Relaxed structures: YOI on WTeS

In the stack, the two sheets are strained by up to about 3% to share a cell.

The stack (I22O22S18Te18W18Y22), relaxed in r2SCAN+rVV10:
120
Lattice="8.8137 0 0 3.6528 19.5108 0 0 0 27.0057" pbc="T T F"
Te 6.922 0.361 6.99
Te 1.249 1.445 6.987
Te 4.39 2.529 6.986
Te 7.532 3.614 6.986
Te 1.86 4.699 6.987
Te 5.001 5.783 6.988
Te 8.142 6.867 6.99
Te 2.469 7.95 6.993
Te 5.61 9.032 6.993
Te 8.751 10.113 6.991
Te 3.078 11.197 6.987
Te 6.218 12.284 6.984
Te 9.358 13.37 6.982
Te 3.685 14.456 6.984
Te 6.827 15.54 6.988
Te 9.969 16.622 6.992
Te 4.296 17.704 6.993
Te 7.436 18.787 6.992
W 8.81 0 8.896
W 3.137 1.084 8.894
W 6.278 2.17 8.894
W 9.419 3.254 8.893
W 3.749 4.335 8.893
W 6.891 5.417 8.894
W 1.218 6.503 8.898
W 4.357 7.587 8.9
W 7.497 8.671 8.902
W 10.638 9.756 8.901
W 4.966 10.84 8.896
W 8.108 11.921 8.889
W 2.436 13.004 8.887
W 5.575 14.092 8.889
W 8.714 15.177 8.894
W 11.856 16.259 8.899
W 6.183 17.343 8.901
W 9.323 18.427 8.9
S 6.922 0.369 10.38
S 1.247 1.45 10.375
S 4.387 2.529 10.379
S 7.533 3.614 10.384
S 1.865 4.697 10.383
S 5.007 5.778 10.38
S 8.145 6.861 10.383
S 2.469 7.949 10.388
S 5.608 9.036 10.391
S 8.75 10.121 10.39
S 3.08 11.207 10.385
S 6.225 12.29 10.371
S 9.363 13.367 10.364
S 3.686 14.446 10.372
S 6.826 15.532 10.385
S 9.969 16.62 10.391
S 4.296 17.707 10.391
S 7.436 18.794 10.388
I 2.09 1.053 14.041
I 5.624 2.831 14.033
I 9.148 4.605 14.029
I 3.868 6.381 14.033
I 7.411 8.156 14.031
I 2.132 9.922 14.03
I 5.664 11.691 14.043
I 3.937 15.256 14.043
I 7.473 17.021 14.031
I 11.011 18.787 14.036
I 9.207 13.474 14.055
Y 4.716 0.169 15.933
Y 8.253 1.944 15.932
Y 2.977 3.717 15.932
Y 6.515 5.49 15.931
Y 10.052 7.265 15.931
Y 4.774 9.038 15.932
Y 8.311 10.811 15.934
Y 3.035 12.585 15.934
Y 6.572 14.36 15.934
Y 10.109 16.134 15.934
Y 4.832 17.906 15.933
O 0.309 0.17 17.012
O 6.484 1.056 17.011
O 3.847 1.945 17.013
O 1.208 2.831 17.01
O 7.384 3.717 17.011
O 4.745 4.605 17.01
O 2.107 5.49 17.011
O 8.283 6.377 17.009
O 5.644 7.264 17.012
O 3.006 8.151 17.012
O 9.182 9.038 17.014
O 6.542 9.924 17.012
O 3.903 10.811 17.013
O 10.08 11.698 17.012
O 7.441 12.585 17.013
O 4.804 13.472 17.01
O 10.979 14.36 17.014
O 8.34 15.247 17.012
O 5.703 16.133 17.013
O 11.878 17.02 17.013
O 9.239 17.906 17.014
O 6.601 18.794 17.012
Y 2.078 1.057 18.083
Y 5.615 2.831 18.083
Y 9.153 4.604 18.083
Y 3.876 6.378 18.083
Y 7.413 8.151 18.083
Y 2.136 9.925 18.085
Y 5.673 11.699 18.083
Y 9.21 13.473 18.083
Y 3.934 15.246 18.083
Y 7.471 17.02 18.084
Y 11.008 18.794 18.083
I 4.716 0.17 19.991
I 8.254 1.943 19.99
I 2.977 3.717 19.991
I 6.514 5.491 19.99
I 10.051 7.264 19.99
I 4.775 9.038 19.991
I 8.311 10.812 19.991
I 3.035 12.586 19.99
I 6.572 14.359 19.99
I 10.109 16.132 19.991
I 4.832 17.907 19.991
